Relaxed structures: Fm-3m KH(100) on P213 ZrOS(100)

2 cells of KH(100) on 1 of ZrOS(100), with [010] along [010]; the film is strained by +1.5% and +1.5% in the plane and −0.1% along its normal. The learned potential PET-MAD placed the film on the substrate, for up to three pairs of terminations. DFT then relaxed up to 6 Å on each side of the interface, with the rest of the substrate held and the rest of the film rigid, and the same atoms of each slab alone.

The interface (14 H, 14 K, 14 O, 14 S and 14 Zr atoms), relaxed in r2SCAN+rVV10:
70
Lattice="5.708 0 0 0 5.708 0 0 0 53.76" pbc="T T F"
S 5.55 0.614 7.18
O 5.296 3.346 8.198
Zr 0.767 4.808 8.731
Zr 4.797 1.88 9.359
S 3.228 5.301 9.712
O 0.475 0.588 10.088
O 3.336 2.386 10.831
S 0.463 3.357 10.992
Zr 1.879 1.055 11.484
Zr 3.884 3.859 12.224
O 2.33 5.158 12.708
S 5.209 0.477 12.824
S 2.381 2.381 13.741
O 5.168 3.394 13.808
Zr 1.022 4.686 14.29
Zr 4.686 1.832 15.1
O 0.54 0.54 15.582
S 3.327 5.235 15.649
S 0.473 3.327 16.595
O 3.394 2.314 16.662
Zr 1.832 1.022 17.144
Zr 3.876 3.876 17.954
O 2.314 5.168 18.436
S 5.235 0.473 18.503
S 2.381 2.381 19.449
O 5.168 3.394 19.516
Zr 1.022 4.686 19.998
Zr 4.686 1.832 20.808
O 0.54 0.54 21.29
S 3.327 5.235 21.357
S 0.476 3.328 22.305
O 3.374 2.305 22.36
Zr 1.825 1.014 22.872
Zr 3.811 3.88 23.628
S 5.235 0.473 24.112
O 2.347 5.215 24.238
S 2.399 2.386 25.242
O 5.086 3.457 25.156
Zr 0.929 4.611 25.668
Zr 4.947 1.757 26.407
O 0.496 0.319 26.913
H 3.658 1.223 27.667
S 0.272 3.243 28.059
K 3.041 2.985 29.518
K 0.173 0.244 29.55
H 2.954 0.05 30.084
K 3.013 0.146 32.622
H 0.153 0.182 32.584
K 0.173 3.035 32.636
H 3.027 2.989 32.565
K 0.162 0.157 35.4
H 3.016 0.157 35.4
H 0.162 3.011 35.4
K 3.016 3.011 35.4
H 0.162 0.157 38.208
K 3.016 0.157 38.208
K 0.162 3.011 38.208
H 3.016 3.011 38.208
K 0.162 0.157 41.017
H 3.016 0.157 41.017
H 0.162 3.011 41.017
K 3.016 3.011 41.017
H 0.16 0.159 43.825
K 3.025 0.165 43.818
K 0.171 3.019 43.818
H 3.014 3.013 43.825
K 0.16 0.156 46.625
H 3.008 0.152 46.582
H 0.154 3.006 46.582
K 3.014 3.01 46.625

The strained slab of Fm-3m KH(100) alone (14 H and 14 K atoms), relaxed in r2SCAN+rVV10:
28
Lattice="5.708 0 0 0 5.708 0 0 0 30.24" pbc="T T F"
K 0.147 0.137 6.705
H 0.141 2.985 6.748
K 3.002 2.995 6.722
H 2.989 0.128 6.768
H 0.145 0.133 9.507
K 3.006 0.131 9.534
K 0.156 2.988 9.514
H 3.003 2.989 9.516
K 0.156 0.137 12.311
H 3.01 0.137 12.311
H 0.156 2.991 12.311
K 3.01 2.991 12.311
H 0.156 0.137 15.119
K 3.01 0.137 15.119
K 0.156 2.991 15.119
H 3.01 2.991 15.119
K 0.156 0.137 17.928
H 3.01 0.137 17.928
H 0.156 2.991 17.928
K 3.01 2.991 17.928
H 0.154 0.139 20.736
K 3.02 0.145 20.729
K 0.166 2.999 20.729
H 3.008 2.993 20.736
K 0.154 0.136 23.536
H 3.002 0.132 23.493
H 0.148 2.986 23.493
K 3.008 2.99 23.536

The interface (14 H, 14 K, 14 O, 14 S and 14 Zr atoms), relaxed in r2SCAN+rVV10:
70
Lattice="5.708 0 0 0 5.708 0 0 0 51.2" pbc="T T F"
O 0.837 0.576 6.794
S 3.427 5.129 6.893
Zr 4.854 1.415 6.963
O 3.295 2.33 7.943
S 0.43 3.29 7.9
Zr 1.885 0.961 8.433
Zr 3.895 3.849 9.207
S 5.213 0.503 9.657
O 2.337 5.128 9.732
S 2.393 2.365 10.753
O 5.17 3.416 10.802
Zr 1.05 4.66 11.27
Zr 4.686 1.832 12.059
O 0.54 0.54 12.541
S 3.327 5.235 12.608
O 3.394 2.314 13.621
S 0.473 3.327 13.554
Zr 1.832 1.022 14.104
Zr 3.876 3.876 14.913
O 2.314 5.168 15.395
S 5.235 0.473 15.462
S 2.381 2.381 16.408
O 5.168 3.394 16.475
Zr 1.022 4.686 16.957
Zr 4.686 1.832 17.767
O 0.54 0.54 18.249
S 3.327 5.235 18.316
O 3.394 2.314 19.329
S 0.473 3.327 19.262
Zr 1.832 1.022 19.811
Zr 3.893 3.886 20.621
S 5.239 0.478 21.138
O 2.315 5.151 21.079
S 2.374 2.362 22.154
O 5.183 3.413 22.17
Zr 1.034 4.7 22.662
Zr 4.696 1.877 23.475
O 0.419 0.508 23.943
S 3.272 5.221 24.025
S 0.567 3.366 24.97
Zr 1.958 1.314 25.056
O 3.63 2.256 25.143
H 1.873 1.02 27.031
K 2.395 4.09 27.369
K 4.908 1.418 27.455
H 4.996 4.324 27.943
K 2.108 1.231 30.43
H 4.96 1.315 30.383
H 2.166 4.08 30.373
K 5.021 4.151 30.476
H 2.134 1.261 33.223
K 4.987 1.261 33.223
K 2.134 4.115 33.223
H 4.987 4.115 33.223
K 2.134 1.261 36.031
H 4.987 1.261 36.031
H 2.134 4.115 36.031
K 4.987 4.115 36.031
H 2.134 1.261 38.84
K 4.987 1.261 38.84
K 2.134 4.115 38.84
H 4.987 4.115 38.84
K 2.143 1.269 41.641
H 4.986 1.264 41.648
H 2.132 4.118 41.648
K 4.997 4.123 41.641
H 2.126 1.256 44.405
K 4.986 1.26 44.447
K 2.132 4.115 44.447
H 4.98 4.11 44.405

The interface (14 H, 14 K, 14 O, 14 S and 14 Zr atoms), relaxed in r2SCAN+rVV10:
70
Lattice="5.708 0 0 0 5.708 0 0 0 51.84" pbc="T T F"
S 2.578 2.355 6.724
O 5.412 3.293 6.882
Zr 1.189 4.28 7.567
Zr 4.662 1.896 8.115
O 0.548 0.471 8.386
S 3.433 5.222 8.637
O 3.439 2.306 9.735
S 0.511 3.268 9.725
Zr 1.829 0.99 10.021
Zr 3.849 3.899 10.998
O 2.299 5.192 11.402
S 5.26 0.463 11.476
S 2.381 2.381 12.444
O 5.168 3.394 12.511
Zr 1.022 4.686 12.993
Zr 4.686 1.832 13.802
O 0.54 0.54 14.285
S 3.327 5.235 14.352
S 0.473 3.327 15.298
O 3.394 2.314 15.365
Zr 1.832 1.022 15.847
Zr 3.876 3.876 16.656
O 2.314 5.168 17.139
S 5.235 0.473 17.206
S 2.381 2.381 18.152
O 5.168 3.394 18.219
Zr 1.022 4.686 18.701
Zr 4.686 1.832 19.511
O 0.54 0.54 19.993
S 3.327 5.235 20.06
S 0.459 3.321 21.025
O 3.405 2.329 21.114
Zr 1.844 1.035 21.52
Zr 3.89 3.849 22.464
S 5.223 0.443 22.795
O 2.303 5.16 22.767
S 2.289 2.371 23.915
O 5.149 3.353 24.108
Zr 1.004 4.747 24.331
Zr 4.543 1.505 25.101
O 0.265 0.314 25.701
S 3.117 5.267 25.689
H 4.573 2.214 26.99
K 1.675 1.55 27.677
K 4.667 4.557 28.131
H 1.615 4.26 28.508
H 4.598 4.547 31.049
H 1.759 1.607 31.06
K 4.615 1.688 31.135
K 1.759 4.483 31.067
K 1.762 1.663 33.88
H 4.616 1.663 33.88
H 1.762 4.517 33.88
K 4.616 4.517 33.88
H 1.762 1.663 36.688
K 4.616 1.663 36.688
K 1.762 4.517 36.688
H 4.616 4.517 36.688
K 1.762 1.663 39.497
H 4.616 1.663 39.497
H 1.762 4.517 39.497
K 4.616 4.517 39.497
H 1.76 1.666 42.305
K 4.625 1.671 42.298
K 1.771 4.525 42.298
H 4.614 4.52 42.305
K 1.76 1.663 45.105
H 4.608 1.658 45.062
H 1.754 4.512 45.062
K 4.614 4.517 45.105
